Relaxed surfaces of LaOsGe3 (I4mm)

Miller indices refer to the conventional cell with roughly a = 4.4 Å, c = 10.1 Å. A slab's termination, or an adsorbate's site, needn't be the most stable one. Unless it was free, the lattice is the bulk crystal's, which may come from another functional.

A (001) slab (18 Ge, 6 La and 6 Os atoms), relaxed in r2SCAN+rVV10 with the first 10 atoms held:
30
Lattice="6.2679 0 0 0 6.2679 0 0 0 29.193" pbc="T T F"
Ge 3.134 0 12.898
Ge 0 3.134 12.898
La 0 0 13.64
La 3.134 3.134 13.64
Os 3.134 0 15.263
Os 0 3.134 15.263
Ge 1.567 1.567 16.295
Ge 4.701 1.567 16.295
Ge 1.567 4.701 16.295
Ge 4.701 4.701 16.295
Ge 3.132 3.133 7.792
Ge 6.267 6.266 7.792
La 6.267 3.133 8.549
La 3.133 6.267 8.545
Os 0 0 10.154
Os 3.134 3.134 10.154
Ge 1.576 1.557 11.217
Ge 4.709 1.575 11.218
Ge 1.558 4.692 11.218
Ge 4.691 4.71 11.217
Ge 0 0 18.139
Ge 3.134 3.134 18.139
La 3.134 0 18.584
La 0 3.134 18.56
Os 6.267 0 20.538
Os 3.134 3.133 20.538
Ge 1.969 1.163 21.254
Ge 5.202 2.068 21.279
Ge 1.066 4.2 21.279
Ge 4.297 5.103 21.254

A (100) slab (18 Ge, 6 La and 6 Os atoms), relaxed in r2SCAN+rVV10:
30
Lattice="4.432 0 0 0 10.1567 0 0 0 26.7201" pbc="T T F"
Ge 2.216 7.596 7.651
Ge 2.216 2.61 7.759
Ge 0 4.187 7.792
Os 0 6.584 7.92
La 0 10.114 8.031
Os 2.216 1.558 10.016
Ge 0 2.625 10.026
La 2.216 5.062 10.022
Ge 0 7.644 10.055
Ge 2.216 9.327 10.051
Ge 2.216 2.616 12.213
Ge 0 4.308 12.23
Os 0 6.674 12.289
Ge 2.216 7.69 12.273
La 0 10.111 12.287
Os 2.216 1.596 14.432
Ge 0 2.612 14.447
La 2.216 5.032 14.433
Ge 0 7.695 14.507
Ge 2.216 9.387 14.49
Ge 2.216 2.565 16.665
Ge 0 4.248 16.669
Os 0 6.637 16.704
Ge 2.216 7.704 16.694
La 0 10.14 16.698
La 2.216 5.036 18.689
Os 2.216 1.506 18.801
Ge 2.216 9.266 18.928
Ge 0 7.688 18.961
Ge 0 2.517 19.069

A (101) slab (12 Ge, 4 La and 4 Os atoms), relaxed in r2SCAN+rVV10 with the first 8 atoms held:
20
Lattice="4.432 0 0 -2.216 5.5408 0 0 0 30.8268" pbc="T T F"
Ge 0 2.144 12.555
Os 0 4.311 13.501
Ge 2.216 5.256 13.913
La 2.216 1.937 14.882
Ge 0 4.37 15.944
Ge 0 0.371 16.617
Os 0 2.539 17.563
Ge 2.216 3.484 17.975
Ge 2.216 2.341 7.849
Ge 0 3.88 8.465
Os 2.216 0.508 9.453
Ge 0 1.498 9.82
La 2.216 3.759 10.902
Ge 2.216 0.616 11.894
La 2.216 0.166 18.935
Ge 0 2.52 19.994
Ge 2.216 4.162 20.618
Os 0 0.745 21.657
Ge 2.216 1.557 22.284
La 0 3.922 22.695

A (112) slab (18 Ge, 6 La and 6 Os atoms), relaxed in r2SCAN+rVV10 with the first 10 atoms held:
30
Lattice="5.9675 0 0 0 6.2679 0 0 0 30.2169" pbc="T T F"
Ge 0.344 0 13.154
La 0.975 3.134 13.543
Ge 4.058 1.567 13.604
Ge 4.058 4.701 13.604
Os 2.357 0 14.396
Ge 4.666 3.134 15.821
La 5.297 0 16.21
Ge 2.412 1.567 16.271
Ge 2.412 4.701 16.271
Os 0.711 3.134 17.063
Ge 3.566 0 7.893
Ge 1.457 1.56 8.269
Ge 1.457 4.708 8.269
La 4.29 3.134 8.394
Os 5.655 0 9.018
Ge 2.007 3.134 10.454
Ge 5.7 1.528 10.943
Ge 5.7 4.74 10.943
La 2.615 0 10.982
Os 4.027 3.134 11.72
Ge 3.021 0 18.439
Ge 0.765 1.57 18.944
Ge 0.765 4.698 18.944
La 3.644 3.134 19.007
Os 5.014 0 19.714
Ge 1.191 3.134 21.309
La 2.082 0 21.398
Ge 5.029 1.531 21.603
Ge 5.029 4.737 21.603
Os 3.381 3.134 22.118

A (103) slab (18 Ge, 6 La and 6 Os atoms), relaxed in r2SCAN+rVV10 with the first 14 atoms held:
30
Lattice="4.432 0 0 -2.216 8.3658 0 0 0 31.791" pbc="T T F"
Os 0 0.507 12.39
La 0 6.126 12.445
Ge 2.216 1.133 13.209
Ge 2.216 3.915 13.201
Ge 2.216 7.738 14.555
La 0 2.604 15.135
Os 2.216 5.351 15.08
Ge 2.216 0.393 15.891
Ge 0 5.977 15.9
Ge 2.216 4.216 17.245
Os 2.216 1.829 17.771
La 2.216 7.448 17.826
Ge 0 2.455 18.59
Ge 0 5.237 18.582
Ge 0 2.724 7.906
Ge 0 6.479 9.073
Os 0 4.062 9.717
La 2.216 1.187 9.89
Ge 2.216 4.723 10.413
Ge 2.216 7.369 10.521
Ge 0 2.9 11.876
Ge 2.216 0.708 19.914
La 2.216 3.882 20.438
Os 0 6.667 20.503
Ge 0 1.773 21.333
Ge 2.216 7.364 21.289
Ge 0 5.326 22.411
La 2.216 0.434 22.973
Os 0 3.205 23.231
Ge 2.216 3.328 24.062

A (213) slab (21 Ge, 7 La and 7 Os atoms), relaxed in r2SCAN+rVV10 with the first 12 atoms held:
35
Lattice="5.9675 0 0 1.6458 9.7727 0 0 0 27.1328" pbc="T T F"
Ge 1.382 6.802 12.102
Os 5.649 5.079 12.436
La 4.267 8.326 12.471
Ge 5.703 0.044 12.957
Ge 1.99 1.675 12.951
Ge 5.703 3.059 13.812
Os 4.003 1.336 14.146
La 2.621 4.584 14.181
Ge 5.703 6.074 14.667
Ge 1.99 7.705 14.662
Ge 5.703 9.089 15.523
Os 4.003 7.366 15.857
Ge 3.037 1.591 7.896
Ge 5.175 3.054 7.97
Ge 3.09 4.564 8.689
Os 1.313 2.897 9.033
La 5.907 6.015 9.215
Ge 5.297 9.258 9.439
Ge 3.083 7.548 9.492
Ge 1.343 0.781 10.293
Os 7.281 8.792 10.675
La 4.292 2.271 10.934
Ge 3.633 5.428 11.222
Ge 1.403 3.779 11.286
La 0.975 0.822 16.033
Ge 6.32 4.013 16.3
Ge 4.016 2.378 16.351
Ge 4.028 5.402 17.354
Os 2.336 3.725 17.522
La 7.004 6.921 17.49
Ge 3.983 8.347 18.091
Ge 4.444 0.136 18.288
Os 0.734 0.097 18.958
Ge 2.442 1.797 18.959
La 5.456 2.988 19.011

A (105) slab (18 Ge, 6 La and 6 Os atoms), relaxed in r2SCAN+rVV10 with the first 12 atoms held:
30
Lattice="4.432 0 0 -2.216 12.1885 0 0 0 26.3633" pbc="T T F"
Ge 2.216 11.253 11.157
La 2.216 4.104 11.513
Ge 0 1.78 11.763
Os 0 6.795 12.066
Ge 0 9.239 12.08
Ge 2.216 7.224 13.003
La 2.216 0.075 13.36
Ge 2.216 9.94 13.609
Os 0 2.766 13.913
Ge 0 5.21 13.927
Ge 2.216 3.195 14.85
La 0 8.234 15.207
La -0.001 0.233 7.993
Ge -0.001 10.081 7.976
Ge 2.217 5.126 8.27
Os 2.217 2.631 8.528
Ge 0.001 3.227 9.279
La 2.216 8.058 9.7
Ge 0 5.752 9.893
Os 0 10.809 10.189
Ge 2.216 1.077 10.349
Ge 2.217 5.912 15.544
Ge 0.001 1.199 15.821
Os 2.216 10.872 15.803
Ge 0 11.543 16.615
La 0 4.112 16.934
Ge 2.216 1.73 17.312
Ge 2.216 9.229 17.442
Os 2.216 6.951 17.681
Ge 0 6.895 18.492

A (114) slab (18 Ge, 6 La and 6 Os atoms), relaxed in r2SCAN+rVV10 with the first 12 atoms held:
30
Lattice="6.2679 0 0 3.1339 8.067 0 0 0 27.3421" pbc="T T F"
Os 3.134 1.744 11.631
Ge 3.134 5.887 11.766
La 6.268 6.353 12.342
Ge 1.567 1.175 13.418
Ge 4.701 1.175 13.418
Os 3.134 7.376 13.603
Ge 6.268 3.452 13.739
La 3.134 3.918 14.315
Ge 4.701 6.807 15.391
Ge 7.835 6.807 15.391
Os 6.268 4.941 15.576
Ge 3.134 1.017 15.712
Ge 6.268 2.625 7.992
La 3.134 3.188 8.682
Ge 4.71 6.125 9.482
Ge 7.826 6.125 9.482
Os 6.268 4.241 9.669
Ge 3.134 0.208 9.777
La 6.268 0.651 10.423
Ge 1.528 3.607 11.488
Ge 4.74 3.607 11.488
La 6.268 1.431 16.363
Ge 4.622 4.464 17.297
Ge 7.914 4.464 17.297
Os 3.134 2.56 17.524
Ge 3.134 6.472 17.953
La 6.268 7.091 18.119
Ge 1.71 1.746 19.228
Ge 4.558 1.746 19.228
Os 6.268 0.261 19.38

A (111) slab (21 Ge, 7 La and 7 Os atoms), relaxed in r2SCAN+rVV10 with the first 12 atoms held:
35
Lattice="6.2679 0 0 -3.1339 10.6292 0 0 0 25.8171" pbc="T T F"
Ge 3.134 8.935 11.311
La 0 9.644 11.529
Os 0 0.566 12.008
Ge -1.567 6.866 12.312
Ge 1.567 6.866 12.312
Ge 3.134 3.159 12.808
La 0 3.867 13.026
Os 3.134 5.419 13.505
Ge 1.567 1.089 13.809
Ge 4.701 1.089 13.809
Ge 0 8.011 14.305
La 3.134 8.72 14.524
Ge 1.3 2.716 8.066
Ge 4.968 2.716 8.066
Ge 0 9.73 8.297
La 3.134 10.46 8.69
Os 3.134 1.374 8.968
Ge -1.574 7.82 9.307
Ge 1.574 7.82 9.307
Ge 0 4.142 9.769
La 3.134 4.781 10.064
Os 0 6.392 10.481
Ge 1.594 1.981 10.824
Ge 4.674 1.981 10.824
Os 0 10.272 15.02
Ge -1.586 5.871 15.303
Ge 1.586 5.871 15.303
La 3.134 3.002 15.904
Ge 0 2.159 16.221
Os 0 4.518 16.407
Ge 1.503 0.015 16.781
Ge 4.765 0.015 16.781
La 0 7.737 17.306
Ge 3.134 6.549 17.424
Os 3.134 8.896 17.504
